Relaxed point defects in NaNbO3 (R3c)

Each is one defect in a periodic cell, named by the atoms that it adds and removes. Nearby atoms may have rearranged, and its site needn't be the most stable one. Unless it was free, the lattice is the bulk crystal's, which may come from another functional.

One O vacancy (Na12Nb12O35, charge +2), loosely relaxed in r2SCAN:
59
Lattice="5.4876 -6.3366 -4.5894 -2.7438 7.9207 -4.5894 5.4876 6.3366 4.5894" pbc="T T T"
Nb 2.828 4.88 -6.646
O 3.93 3.531 -5.859
O 5.936 1.639 -5.754
O 1.221 4.2 -5.825
O 3.954 -0.447 -5.655
Na 0.103 6.257 -5.414
Na 2.735 1.566 -5.34
Na 5.536 6.423 -5.317
Nb 2.721 -1.607 -4.383
Nb -0.001 3.171 -4.396
Nb 5.456 3.183 -4.411
Nb 2.723 7.94 -4.378
O 6.955 -2.835 -3.531
O 4.328 -2.239 -3.465
O 4.24 2.051 -3.458
O -0.404 4.801 -3.48
O 5.053 4.814 -3.474
O 1.539 6.759 -3.487
O 7.053 6.852 -3.464
O 2.339 -0.033 -3.384
O 1.541 2.687 -3.37
O 7.015 2.687 -3.422
O -1.216 7.517 -3.375
O 4.29 7.522 -3.379
O 7.819 -0.022 -3.347
Na 5.453 0.081 -3.176
Na 8.213 4.735 -3.065
Na -0.074 9.492 -3.116
Na 5.458 9.506 -3.072
Na 2.727 4.752 -2.996
Nb 2.691 10.957 -2.184
Nb 2.751 1.592 -2.063
Nb 8.216 1.623 -2.078
Nb 5.481 6.341 -2.104
Nb -0.003 6.369 -2.086
O 3.963 0.385 -1.196
O 8.623 3.263 -1.23
O 1.229 5.216 -1.156
O 6.705 5.215 -1.152
O 3.923 9.914 -1.185
O 6.008 -1.53 -1.113
O 6.651 1.17 -1.08
O 3.187 3.175 -1.121
O 3.925 5.855 -1.083
O 5.892 7.925 -1.125
O 1.163 10.704 -1.094
O 9.476 0.601 -0.966
O 1.158 1.209 -0.987
Na 0.001 3.249 -0.994
Na 5.496 3.214 -0.864
Na 2.754 7.888 -0.732
Nb 2.856 14 -0.052
Nb 2.723 4.751 0.216
O 4.937 1.613 1.144
O 6.998 3.547 1.089
O 4.271 8.359 1.136
O 4.303 4.315 1.21
Na 5.48 6.356 1.223
O 6.037 4.736 3.374

One O vacancy (Na12Nb12O35, charge +3, atomic moments summing to 0.8 μB), loosely relaxed in r2SCAN:
59
Lattice="5.4876 -6.3366 -4.5894 -2.7438 7.9207 -4.5894 5.4876 6.3366 4.5894" pbc="T T T"
Nb 2.86 4.891 -6.648
O 3.948 3.533 -5.864
O 1.265 4.182 -5.77
O 5.942 1.637 -5.748
O 4.021 -0.493 -5.575
Na 2.745 1.554 -5.357
Na 0.109 6.265 -5.444
Na 5.541 6.421 -5.357
Nb 2.68 -1.589 -4.4
Nb -0.034 3.182 -4.394
Nb 5.468 3.201 -4.411
Nb 2.726 7.955 -4.388
O 6.919 -2.812 -3.55
O 4.205 2.065 -3.477
O -0.415 4.799 -3.473
O 5.053 4.809 -3.468
O 1.509 6.771 -3.502
O 7.023 6.854 -3.478
O 4.265 -2.31 -3.403
O 2.331 -0.046 -3.362
O 6.999 2.678 -3.399
O 4.273 7.518 -3.356
O 7.814 -0.025 -3.343
O 1.495 2.657 -3.328
O -1.287 7.489 -3.295
Na 5.453 0.077 -3.195
Na -0.082 9.479 -3.154
Na 8.215 4.738 -3.085
Na 5.461 9.518 -3.098
Na 2.733 4.742 -3.035
Nb 2.686 10.962 -2.195
Nb 2.772 1.606 -2.068
Nb 8.21 1.634 -2.081
Nb 0.024 6.383 -2.092
Nb 5.479 6.375 -2.121
O 3.99 0.391 -1.21
O 8.627 3.254 -1.221
O 1.256 5.215 -1.176
O 6.738 5.239 -1.165
O 3.957 9.929 -1.203
O 6.022 -1.521 -1.113
O 6.665 1.167 -1.055
O 3.193 3.176 -1.114
O 3.946 5.853 -1.065
O 5.895 7.929 -1.122
O 1.174 10.692 -1.08
O 9.508 0.604 -0.99
Na 0.003 3.246 -1.001
O 1.207 1.189 -0.916
Na 5.5 3.224 -0.89
Na 2.755 7.898 -0.762
Nb 2.842 13.998 -0.062
Nb 2.742 4.778 0.202
O 6.963 3.547 1.069
O 4.24 8.361 1.119
O 4.934 1.607 1.156
O 4.286 4.308 1.233
Na 5.475 6.362 1.207
O 6.044 4.731 3.38

One Nb vacancy (Na12Nb11O36, charge -5), loosely relaxed in r2SCAN:
59
Lattice="5.4876 -6.3366 -4.5894 -2.7438 7.9207 -4.5894 5.4876 6.3366 4.5894" pbc="T T T"
Nb 2.728 4.666 -6.794
O 3.935 3.541 -5.761
O 3.831 -0.406 -5.717
O 6.018 1.537 -5.634
O 1.13 4.437 -5.65
Na 2.755 1.607 -5.465
Na 5.613 6.347 -5.332
Na -0.111 6.423 -5.264
Nb 2.75 7.829 -4.452
Nb 2.712 -1.577 -4.385
Nb 0.027 3.173 -4.43
Nb 5.477 3.171 -4.399
O 4.342 1.916 -3.517
O 1.677 2.754 -3.535
O 7.119 2.869 -3.479
O 4.963 -4.508 -3.396
O 7.071 -2.689 -3.42
O 4.311 -1.89 -3.396
O 2.205 0.006 -3.444
O -0.443 4.715 -3.404
O 4.928 4.717 -3.432
O 6.918 6.515 -3.437
O 1.646 6.668 -3.423
O -0.915 7.467 -3.37
O 4.34 7.527 -3.426
Na 5.548 9.43 -3.164
Na -0.079 9.542 -3.192
Na 5.511 0.002 -3.052
Na 8.291 4.83 -3.133
Na 2.711 4.738 -3.015
Nb 5.618 6.357 -2.191
Nb 2.727 1.588 -2.09
Nb 8.218 1.609 -2.083
Nb -0.074 6.423 -2.146
Nb 2.729 11.05 -2.145
O 5.996 -1.474 -1.193
O 3.889 0.34 -1.177
O 9.216 0.411 -1.192
O 1.175 1.319 -1.218
O 6.552 1.262 -1.195
O 3.263 3.181 -1.164
O 8.71 3.254 -1.174
O 1.193 5.053 -1.163
O 3.838 5.897 -1.181
O 5.979 7.974 -1.193
O 3.928 9.816 -1.188
O 1.086 10.616 -1.205
O 3.263 12.519 -1.237
O 6.604 5.112 -1.082
Na 2.791 7.912 -0.775
Na -0.026 3.106 -0.699
Na 5.462 3.19 -0.701
Nb 2.732 4.856 0.097
O 4.992 1.561 1.051
O 7.09 3.458 1.08
O 4.339 4.333 1.149
O 2.268 6.447 1.072
O 4.356 8.317 1.142
Na 5.443 6.332 1.998

One interstitial O atom (Na12Nb12O37, charge -2), relaxed in r2SCAN:
61
Lattice="5.4876 -6.3366 -4.5894 -2.7438 7.9207 -4.5894 5.4876 6.3366 4.5894" pbc="T T T"
Nb 2.726 1.593 -8.96
O 2.223 3.137 -7.959
Nb 2.815 4.806 -6.771
O 4.039 3.627 -5.823
O 5.915 1.613 -5.717
O 3.927 -0.431 -5.64
O 1.243 4.303 -5.645
Na -0.01 6.364 -5.466
Na 2.745 1.632 -5.399
Na 5.447 6.434 -5.237
Nb 2.687 -1.597 -4.376
Nb 5.52 3.215 -4.443
Nb 2.69 7.95 -4.408
O 6.731 -2.768 -3.708
O 4.189 2.021 -3.49
O 1.51 6.746 -3.48
O 6.982 6.744 -3.489
O 2.241 0.01 -3.423
O -0.467 4.784 -3.406
O 4.974 4.768 -3.426
O -1.198 7.461 -3.386
O 4.271 7.474 -3.363
O 2.233 9.522 -3.395
O 4.211 -1.964 -3.29
O 1.478 2.709 -3.329
O 6.853 2.609 -3.156
Na 8.164 4.73 -3.188
Na -0.102 9.496 -3.2
Na 5.485 0.051 -3.14
Na 5.418 9.495 -3.139
Na 2.68 4.761 -3.044
Nb 2.715 1.646 -2.169
Nb 8.253 1.596 -2.105
Nb 0.023 6.297 -2.057
Nb 5.438 6.321 -2.076
O 6.732 5.163 -1.259
O 4.025 10.01 -1.25
O 5.936 -1.553 -1.156
O 3.963 0.443 -1.183
O 9.468 0.435 -1.173
O 1.183 1.126 -1.062
O 3.179 3.178 -1.069
O 8.7 3.185 -1.114
O 1.247 5.217 -1.145
O 3.847 5.923 -1.128
O 5.917 7.911 -1.095
O 6.723 1.095 -0.991
Na 5.544 3.147 -1.038
Na 0.047 3.195 -1
Na 2.74 8.004 -0.881
O 1.516 10.464 -0.697
Nb 5.382 9.609 0.031
Nb 2.896 4.672 0.356
O 4.87 4.58 0.695
O 7.048 3.517 1.125
O 4.161 8.425 1.083
O 2.341 6.312 1.184
Na 5.507 6.583 1.51
O 3.292 3.745 2.102
Nb 5.269 3.364 2.299
O 5.88 4.796 3.391

One interstitial O atom (Na12Nb12O37, charge -1, atomic moments summing to 0.9 μB), loosely relaxed in r2SCAN:
61
Lattice="5.4876 -6.3366 -4.5894 -2.7438 7.9207 -4.5894 5.4876 6.3366 4.5894" pbc="T T T"
Nb 2.72 1.596 -8.957
O 2.235 3.146 -7.963
Nb 2.795 4.808 -6.755
O 4.084 3.666 -5.859
O 3.905 -0.44 -5.656
O 5.906 1.591 -5.703
O 1.26 4.291 -5.632
Na 0.006 6.36 -5.457
Na 2.745 1.645 -5.423
Na 5.462 6.422 -5.255
Nb -0.078 3.247 -4.503
Nb 2.697 -1.58 -4.38
Nb 5.504 3.201 -4.427
Nb 2.699 7.94 -4.4
O 6.744 -2.738 -3.703
O 4.169 2.034 -3.516
O 1.499 6.749 -3.482
O 6.987 6.743 -3.46
O 2.236 0.015 -3.424
O -0.481 4.785 -3.421
O 4.992 4.774 -3.442
O -1.197 7.471 -3.38
O 4.267 7.47 -3.352
O 2.24 9.528 -3.416
O 4.21 -1.958 -3.284
O 1.46 2.709 -3.322
O 6.853 2.617 -3.154
Na 8.152 4.715 -3.174
Na -0.079 9.521 -3.23
Na 5.473 0.061 -3.135
Na 2.686 4.761 -3.089
Na 5.434 9.488 -3.145
Nb 2.721 1.625 -2.149
Nb 8.245 1.6 -2.091
Nb 0 6.317 -2.078
Nb 5.441 6.322 -2.079
O 4.038 9.993 -1.256
O 5.94 -1.55 -1.151
O 3.972 0.446 -1.194
O 9.469 0.428 -1.171
O 6.677 5.139 -1.202
O 1.232 5.204 -1.168
O 3.822 5.899 -1.15
O 1.187 1.128 -1.053
O 3.183 3.173 -1.085
O 8.692 3.187 -1.111
O 5.905 7.9 -1.088
O 6.728 1.089 -0.988
Na 5.536 3.118 -0.997
Na 0.031 3.186 -0.989
Na 2.737 8.004 -0.88
O 1.514 10.439 -0.737
Nb 2.791 4.725 0.256
O 4.789 4.591 0.78
O 7.051 3.518 1.134
O 4.156 8.423 1.086
O 2.319 6.329 1.165
Na 5.499 6.584 1.539
O 3.424 3.837 2.012
Nb 5.393 3.283 2.374
O 5.897 4.786 3.413

One interstitial Na atom (Na13Nb12O36, charge +1), loosely relaxed in r2SCAN:
61
Lattice="5.4876 -6.3366 -4.5894 -2.7438 7.9207 -4.5894 5.4876 6.3366 4.5894" pbc="T T T"
Nb 2.717 4.72 -6.72
O 3.783 -0.499 -5.844
O 3.935 3.569 -5.78
O 1.105 4.265 -5.814
O 3.032 6.322 -5.637
O 5.807 1.446 -5.498
Na 2.742 1.574 -5.492
Na 5.428 6.261 -5.496
Na 0.013 6.327 -5.404
Nb 2.757 -1.629 -4.444
Nb 0.001 3.178 -4.421
Nb 5.483 3.201 -4.36
Nb 2.784 7.902 -4.435
Nb 8.199 7.853 -4.44
O 5.148 -4.646 -3.559
O 2.342 0.091 -3.555
O 1.603 2.796 -3.461
O 5.036 4.846 -3.503
O -0.396 4.852 -3.526
O 4.36 7.521 -3.465
O 4.332 -1.978 -3.447
O 7.071 2.797 -3.403
O 7.065 6.778 -3.37
O -1.146 7.609 -3.421
O 7.061 -2.519 -3.274
O 4.314 2.097 -3.315
O 1.549 6.936 -3.282
Na 5.528 0.016 -3.214
Na 8.24 4.743 -3.131
Na 2.717 4.799 -3.094
Na 5.516 9.512 -3.135
Na 0.57 8.997 -2.626
Nb 2.715 1.514 -2.224
Nb 8.193 1.533 -2.137
Nb -0.033 6.259 -2.072
Nb 5.473 6.325 -2.095
Nb 2.77 11.07 -2.139
O 1.059 1.093 -1.282
O 6.559 1.092 -1.24
O 3.814 5.9 -1.22
O 1.159 10.564 -1.177
O 9.333 0.388 -1.112
O 3.816 0.454 -1.077
Na -0.119 3.113 -1.051
O 3.026 3.16 -1.055
O 8.57 3.162 -1.108
O 1.097 5.097 -1.128
O 6.572 5.137 -1.116
O 5.865 7.923 -1.111
O 3.9 9.9 -1.143
O 3.143 12.675 -1.099
Na 5.421 3.115 -0.868
Na 2.75 7.918 -0.76
Nb 2.789 4.77 0.154
Na 1.996 1.892 0.499
O 2.358 6.471 1.049
O 5.149 1.708 1.052
O 7.083 3.651 1.232
O 4.349 4.369 1.165
O 4.331 8.423 1.239
Na 5.503 6.356 1.441

One interstitial Nb atom (Na12Nb13O36, charge +5), loosely relaxed in r2SCAN:
61
Lattice="5.4876 -6.3366 -4.5894 -2.7438 7.9207 -4.5894 5.4876 6.3366 4.5894" pbc="T T T"
O 2.193 3.058 -7.837
Nb 2.415 4.593 -6.82
O 4.092 3.825 -5.85
O 3.536 6.27 -5.762
Na 2.838 1.674 -5.715
O 6.566 4.541 -5.608
O 3.963 -0.369 -5.54
O 1.151 4.358 -5.494
Na -0.003 6.404 -5.543
Na 5.471 7.365 -4.889
Nb -2.659 7.889 -4.56
Nb 2.754 -1.456 -4.509
Nb 5.432 3.175 -4.374
Nb 2.694 7.91 -4.433
O 4.108 1.997 -3.68
O 7.041 -3.025 -3.595
O 1.441 6.705 -3.58
Na 0.057 9.25 -3.56
Na 2.742 4.726 -3.477
O 6.992 6.786 -3.484
O 6.96 2.455 -3.411
O 4.306 -2.027 -3.329
Na 5.57 0.005 -3.254
Na 8.157 4.781 -3.28
O -1.255 7.376 -3.322
O 2.341 9.378 -3.296
O 2.253 -0.085 -3.25
O 1.426 2.633 -3.227
O 5.124 4.622 -3.227
O -0.494 4.652 -3.236
O 4.175 7.324 -3.207
Na 5.317 9.487 -3.069
O 7.929 -0.56 -2.949
Nb 2.752 1.547 -2.233
Nb 0.002 6.429 -2.157
Nb 2.885 11.081 -2.23
Nb 7.917 -2.419 -2.061
Nb 8.252 1.692 -2.117
Nb 5.606 6.456 -2.125
O 3.291 3.245 -1.268
O 4.149 0.497 -1.248
O 9.704 0.7 -1.181
O 8.654 3.275 -1.208
O 0.45 8.008 -1.249
O 6.722 5.219 -1.085
O 1.215 5.267 -1.051
Na 2.775 8 -1.069
O 5.984 8.005 -1.136
O 3.93 9.984 -1.099
Na 5.599 3.141 -0.977
Na 0.055 3.156 -0.988
O 1.426 1.135 -0.859
O 6.875 1.102 -0.884
O 4.039 6.014 -0.867
Nb 2.846 4.775 -0.218
Nb 5.379 9.482 0.297
O 4.14 8.223 1.001
O 6.977 3.569 1.103
O 4.106 4.001 1.26
Na 5.369 6.283 1.311
O 5.901 4.814 3.395

One interstitial Nb atom (Na12Nb13O36, charge +6, atomic moments summing to 0.9 μB), loosely relaxed in r2SCAN:
61
Lattice="5.4876 -6.3366 -4.5894 -2.7438 7.9207 -4.5894 5.4876 6.3366 4.5894" pbc="T T T"
O 2.216 3.07 -7.837
Nb 2.405 4.624 -6.825
O 4.07 3.841 -5.809
Na 2.82 1.68 -5.703
O 6.594 4.469 -5.623
O 3.954 -0.347 -5.535
O 1.146 4.368 -5.506
Na 0.008 6.416 -5.538
Na 5.457 7.355 -4.918
Nb 2.754 -1.438 -4.53
Nb -2.667 7.889 -4.541
Nb 5.447 3.128 -4.354
Nb 2.689 7.97 -4.418
Nb -0.091 3.137 -4.292
O 4.123 1.968 -3.656
O 1.46 6.723 -3.558
Na 2.768 4.725 -3.521
O 6.972 6.803 -3.486
Na 0.036 9.175 -3.55
O 6.967 2.398 -3.418
O 4.299 -2.025 -3.35
Na 5.514 0.016 -3.29
Na 8.165 4.803 -3.306
O -1.268 7.321 -3.34
O 2.296 9.45 -3.327
O 2.231 -0.095 -3.241
O 1.452 2.628 -3.246
O -0.465 4.638 -3.211
O 5.153 4.616 -3.239
O 4.156 7.33 -3.225
Na 5.337 9.472 -3.076
O 7.963 -0.582 -2.805
Nb 2.729 1.498 -2.246
Nb 0.018 6.408 -2.162
Nb 2.927 11.095 -2.212
Nb 8.283 1.739 -2.082
Nb 5.582 6.45 -2.132
Nb 7.92 -2.523 -2.027
O 6.29 -1.618 -1.271
O 3.312 3.251 -1.312
O 0.412 8.022 -1.276
O 4.141 0.491 -1.245
O 9.704 0.718 -1.179
O 8.666 3.328 -1.225
O 6.701 5.237 -1.071
O 5.959 8.004 -1.142
O 3.941 9.988 -1.098
Na 0.05 3.154 -0.979
Na 5.618 3.156 -1.006
O 1.189 5.285 -0.956
Na 2.758 7.996 -1.048
O 1.425 1.138 -0.85
O 6.883 1.127 -0.876
O 4.001 5.997 -0.873
Nb 2.843 4.7 -0.256
O 1.601 3.274 0.988
O 4.142 8.228 1.008
O 6.99 3.566 1.098
O 4.083 4.138 1.311
Na 5.379 6.286 1.282
O 5.891 4.819 3.391

O in place of one Na atom (Na11Nb12O37, charge +1), loosely relaxed in r2SCAN:
60
Lattice="5.4876 -6.3366 -4.5894 -2.7438 7.9207 -4.5894 5.4876 6.3366 4.5894" pbc="T T T"
Nb 2.758 1.554 -8.97
O 0.998 4.309 -5.922
O 3.855 -0.59 -5.845
O 5.777 1.627 -5.69
O 3.091 6.294 -5.665
Na -0.082 6.319 -5.445
Na 5.446 6.306 -5.431
O 3.58 3.501 -5.347
O 2.707 2.377 -5.063
Nb 2.77 7.874 -4.375
Nb 5.579 3.106 -4.307
O 1.931 2.72 -3.839
O 5.214 -4.682 -3.492
O 4.393 -1.974 -3.491
O 7.23 2.752 -3.472
O -0.187 4.763 -3.458
O 5.17 4.814 -3.531
O -1.066 7.419 -3.528
O 4.41 7.476 -3.475
O 2.4 0.011 -3.437
O 7.112 6.787 -3.354
Na 5.513 9.507 -3.283
O 7.15 -2.722 -3.223
Na 5.573 0 -3.167
Na 2.805 4.786 -3.187
Na 8.293 4.777 -3.172
O 1.673 6.829 -3.235
O 4.537 2.063 -3.12
Na 0.01 9.447 -3.139
Nb 5.314 -3.074 -2.24
Nb 2.626 11.121 -2.175
Nb 2.785 1.481 -2.109
Nb 8.264 1.53 -2.088
Nb -0.068 6.332 -2.089
Nb 5.465 6.32 -2.128
O 1.127 1.111 -1.257
O 1.041 10.595 -1.256
O 6.639 1.062 -1.213
O 2.964 3.182 -1.165
O 3.866 5.78 -1.246
O 9.407 0.379 -1.077
O 6.609 5.098 -1.099
O 5.724 7.887 -1.1
O 3.092 12.656 -1.125
O 3.876 0.386 -1.038
O 8.604 3.106 -1.035
O 1.092 5.224 -0.971
O 3.8 9.911 -1.024
Na -0.045 3.139 -0.948
Na 5.406 3.082 -0.887
Na 2.674 7.819 -0.938
Nb 5.352 9.515 0.031
Nb 8.12 4.756 0.116
Nb 2.691 4.71 0.16
O 5.154 1.633 1.098
O 4.387 4.296 1.082
O 2.468 6.406 1.084
O 7.108 3.617 1.266
O 4.492 8.435 1.34
Na 5.495 6.348 1.455

O in place of one Na atom (Na11Nb12O37, charge +3), loosely relaxed in r2SCAN:
60
Lattice="5.4876 -6.3366 -4.5894 -2.7438 7.9207 -4.5894 5.4876 6.3366 4.5894" pbc="T T T"
Nb 2.707 1.507 -8.869
O 2.314 3.178 -8.015
O 1.119 4.265 -5.759
O 3.899 -0.475 -5.727
O 5.908 1.63 -5.677
O 3.137 6.233 -5.676
O 3.768 3.265 -5.574
Na 5.443 6.379 -5.493
Na 0.004 6.34 -5.355
O 3.21 2.261 -4.85
Nb -0.037 3.163 -4.463
Nb 5.824 3.33 -4.528
Nb 2.759 7.919 -4.442
O 4.091 1.998 -3.821
O 4.994 4.676 -3.483
O 4.366 7.436 -3.487
O 4.331 -1.927 -3.443
O 2.24 0.022 -3.419
O 1.567 2.736 -3.399
O 7.159 2.766 -3.411
O -0.339 4.767 -3.416
O 7.029 6.635 -3.427
O 1.55 6.814 -3.4
O -1.137 7.442 -3.424
O 7.089 -2.817 -3.316
Na 5.552 0.051 -3.193
Na 0.075 9.456 -3.217
Na 5.482 9.471 -3.18
Na 2.696 4.775 -3.098
Na 8.364 4.763 -3.094
Nb 5.293 -3.034 -2.31
Nb 2.908 11.166 -2.224
Nb 0.048 6.336 -2.103
Nb 5.405 6.341 -2.147
Nb 2.605 1.507 -2.034
Nb 8.301 1.554 -2.037
O 1.084 10.722 -1.261
O 3.963 0.428 -1.239
O 6.627 1.081 -1.202
O 3.129 3.147 -1.185
O 6.61 5.103 -1.153
O 3.858 5.808 -1.185
O 9.433 0.397 -1.081
O 1.104 1.138 -1.056
O 8.624 3.157 -1.067
O 1.152 5.181 -1.065
O 5.769 7.893 -1.125
O 3.851 9.938 -1.07
Na -0.049 3.181 -0.922
Na 5.462 3.119 -0.832
Na 2.812 7.842 -0.802
Nb 8.123 4.908 0.023
Nb 2.744 4.698 0.213
O 5.134 1.59 1.126
O 4.382 4.264 1.094
O 7.129 3.588 1.189
O 2.403 6.33 1.152
O 4.32 8.378 1.222
Na 5.402 6.343 1.473
O 5.895 4.789 3.439

O in place of one Na atom (Na11Nb12O37, charge -1), loosely relaxed in r2SCAN:
60
Lattice="5.4876 -6.3366 -4.5894 -2.7438 7.9207 -4.5894 5.4876 6.3366 4.5894" pbc="T T T"
Nb 2.773 1.644 -9.002
Nb 2.771 4.731 -6.687
O 3.948 -0.648 -5.872
O 1.152 4.333 -5.764
O 5.875 1.588 -5.7
O 3.971 3.646 -5.73
Na 5.516 6.344 -5.395
Na 0.01 6.352 -5.424
Nb 2.754 -1.598 -4.434
Nb 0.062 3.182 -4.411
Nb 5.515 3.2 -4.407
Nb 2.748 7.931 -4.418
O 2.765 0.428 -3.903
O -0.388 4.847 -3.563
O 5.046 -4.662 -3.486
O 7.03 -2.708 -3.47
O 7.163 2.789 -3.478
O 5.123 4.871 -3.51
O 7.067 6.812 -3.46
O -1.109 7.522 -3.482
O 4.352 7.526 -3.471
O 4.306 -1.968 -3.427
O 1.587 2.802 -3.357
O 1.597 6.763 -3.447
O 4.449 2.193 -3.24
Na 8.275 4.801 -3.194
Na 5.466 0.049 -3.088
Na 2.804 4.787 -3.096
Na 5.522 9.505 -3.077
Na 0.003 9.555 -3.072
O 1.877 -0.4 -2.998
Nb 2.794 11.107 -2.151
Nb 2.75 1.624 -2.096
Nb 8.212 1.616 -2.123
Nb -0.015 6.343 -2.141
Nb 5.54 6.372 -2.122
O 5.912 -1.538 -1.184
O 3.908 0.402 -1.191
O 9.407 0.438 -1.177
O 6.604 1.168 -1.204
O 1.22 5.18 -1.206
O 3.913 5.902 -1.179
O 5.838 7.984 -1.158
O 3.924 9.955 -1.154
O 1.176 10.651 -1.203
O 1.145 1.267 -1.077
O 3.187 3.184 -1.12
O 8.632 3.171 -1.093
O 6.68 5.188 -1.148
Na -0.018 3.242 -0.803
Na 5.487 3.186 -0.812
Na 2.758 7.959 -0.835
Nb 2.735 4.784 0.155
O 7.036 3.447 1.05
O 5.017 1.611 1.101
O 4.326 4.337 1.12
O 2.333 6.405 1.101
O 4.319 8.418 1.172
Na 5.227 6.385 1.469
O 5.9 4.807 3.416

O in place of one Na atom (Na11Nb12O37, charge -3), loosely relaxed in r2SCAN:
60
Lattice="5.4876 -6.3366 -4.5894 -2.7438 7.9207 -4.5894 5.4876 6.3366 4.5894" pbc="T T T"
Nb 2.768 1.537 -9.037
O 2.435 3.059 -7.875
Nb 2.68 4.75 -6.825
Na 5.396 6.333 -5.717
O 3.957 -0.409 -5.604
O 1.217 4.326 -5.642
O 3.994 3.941 -5.531
Na 0.006 6.376 -5.506
Nb 2.602 7.938 -4.566
Nb 2.689 -1.557 -4.454
Nb 5.427 3.107 -4.504
Nb 0.247 3.004 -4.368
O 1.366 1.385 -4.03
O 4.439 -2.286 -3.651
O 4.352 7.11 -3.68
O 7.104 2.505 -3.545
O 1.57 6.719 -3.473
O -1.07 7.421 -3.544
Na 5.45 9.405 -3.48
O 7.129 -2.803 -3.397
Na 5.437 -0.1 -3.417
O 4.285 1.964 -3.432
O 7.135 6.654 -3.448
Na 8.218 4.582 -3.35
O -0.436 4.728 -3.29
Na 3.028 4.997 -3.349
Na 0.085 9.456 -3.335
O 5.314 4.549 -3.163
O 2.532 9.335 -3.168
O 2.716 -0.342 -2.979
O 1.621 3.408 -2.978
Nb 2.521 1.679 -2.42
Nb 8.206 1.574 -2.191
Nb -0.051 6.265 -2.183
Nb 5.482 6.42 -2.239
Nb 2.835 11.024 -2.079
O 5.62 8.165 -1.507
O 5.711 -1.397 -1.393
O 8.566 3.258 -1.257
O 0.367 8.051 -1.274
O 1.132 1.208 -1.146
O 3.183 3.198 -1.135
Na -0.03 3.262 -1.056
O 3.954 5.923 -1.101
O 9.407 0.511 -0.988
O 6.679 1.212 -1.037
Na 5.492 3.251 -1.04
O 1.193 5.362 -0.96
O 1.238 10.698 -1.036
O 3.873 0.705 -0.917
O 6.675 5.372 -0.923
Na 2.755 7.961 -0.941
O 3.987 10.1 -0.904
Nb 2.815 4.638 0.091
O 7.107 3.495 1.144
O 4.409 4.163 1.116
O 4.35 8.37 1.2
O 2.491 6.215 1.343
Na 5.384 6.24 1.417
O 5.925 4.864 3.338

O in place of one Na atom (Na11Nb12O37, charge +2, atomic moments summing to 0.9 μB), loosely relaxed in r2SCAN:
60
Lattice="5.4876 -6.3366 -4.5894 -2.7438 7.9207 -4.5894 5.4876 6.3366 4.5894" pbc="T T T"
Nb 2.766 1.548 -8.965
O 1.005 4.287 -5.934
O 3.847 -0.567 -5.845
O 5.762 1.633 -5.665
O 3.082 6.247 -5.623
O 3.51 3.362 -5.368
Na -0.096 6.28 -5.446
Na 5.424 6.284 -5.447
O 2.686 2.364 -5.02
Nb 2.786 7.861 -4.362
Nb 5.655 3.11 -4.28
O 1.975 2.746 -3.883
O 5.22 -4.669 -3.492
O 4.397 -1.901 -3.5
O 2.396 0.057 -3.473
O 7.273 2.783 -3.455
O -0.162 4.753 -3.456
O 5.142 4.813 -3.54
O -1.053 7.414 -3.529
O 4.434 7.486 -3.47
O 7.133 6.789 -3.329
Na 5.507 9.517 -3.298
O 7.143 -2.711 -3.214
Na 5.601 0.032 -3.194
Na 8.323 4.792 -3.159
O 1.694 6.854 -3.194
Na 0.013 9.45 -3.158
O 4.538 2.075 -3.128
Na 2.795 4.805 -3.132
Nb 5.274 -3.019 -2.311
Nb 2.596 11.142 -2.202
Nb 2.815 1.435 -2.074
Nb 8.286 1.512 -2.061
Nb -0.071 6.342 -2.095
Nb 5.464 6.332 -2.141
O 1.139 1.094 -1.25
O 1.018 10.59 -1.262
O 6.643 1.054 -1.219
O 2.956 3.181 -1.181
O 3.881 5.805 -1.225
O 9.404 0.362 -1.057
O 6.593 5.078 -1.111
O 5.78 7.898 -1.09
O 3.073 12.644 -1.11
O 3.874 0.338 -1.019
Na -0.028 3.142 -1.009
O 8.612 3.107 -1.008
O 1.092 5.229 -0.966
O 3.752 9.887 -1.017
Na 5.386 3.076 -0.891
Na 2.655 7.792 -0.947
Nb 5.281 9.518 -0.001
Nb 8.083 4.769 0.089
Nb 2.672 4.717 0.15
O 5.17 1.638 1.09
O 4.387 4.298 1.066
O 2.473 6.414 1.088
O 7.116 3.653 1.297
O 4.499 8.429 1.347
Na 5.502 6.343 1.438

O in place of one Na atom (Na11Nb12O37, charge -2, atomic moments summing to 0.9 μB), loosely relaxed in r2SCAN:
60
Lattice="5.4876 -6.3366 -4.5894 -2.7438 7.9207 -4.5894 5.4876 6.3366 4.5894" pbc="T T T"
Nb 2.749 1.525 -9.034
O 2.464 3.071 -7.883
Nb 2.69 4.737 -6.812
O 1.202 4.336 -5.657
Na 5.392 6.337 -5.718
O 3.957 -0.419 -5.617
O 3.98 3.93 -5.485
Na -0.015 6.364 -5.515
Nb 5.439 3.093 -4.497
Nb 2.633 7.896 -4.536
Nb 2.704 -1.58 -4.45
Nb 0.119 3.069 -4.423
O 1.615 1.659 -4.119
O 4.357 7.112 -3.688
O 4.431 -2.286 -3.645
O 7.156 2.503 -3.593
O -1.069 7.415 -3.554
O 7.142 -2.807 -3.379
Na 5.445 -0.108 -3.405
O 4.359 1.969 -3.371
Na 8.198 4.61 -3.367
Na 3.009 4.922 -3.351
O 1.592 6.7 -3.448
O 7.123 6.68 -3.42
Na 5.448 9.395 -3.444
O -0.44 4.739 -3.329
Na 0.087 9.446 -3.334
O 2.546 9.339 -3.18
O 5.361 4.548 -3.134
O 2.681 -0.307 -2.995
O 1.56 3.302 -2.977
Nb 2.612 1.635 -2.305
Nb 8.183 1.572 -2.19
Nb -0.066 6.281 -2.183
Nb 5.464 6.381 -2.222
Nb 2.781 11.051 -2.115
O 5.52 8.142 -1.451
O 5.718 -1.404 -1.395
O 8.518 3.298 -1.298
O 0.365 8.035 -1.273
O 1.134 1.18 -1.178
O 6.67 1.207 -1.059
Na -0.068 3.211 -1.055
O 3.195 3.171 -1.118
O 3.914 5.888 -1.132
O 1.21 10.7 -1.063
O 9.399 0.555 -0.973
Na 5.497 3.25 -1.01
O 1.18 5.301 -0.99
Na 2.765 7.96 -0.999
O 3.875 0.665 -0.895
O 3.946 10.13 -0.898
O 6.651 5.468 -0.834
Nb 2.78 4.657 0.1
O 7.112 3.502 1.148
O 4.414 4.182 1.1
O 4.406 8.326 1.207
O 2.474 6.211 1.335
Na 5.508 6.261 1.349
O 5.893 4.872 3.336
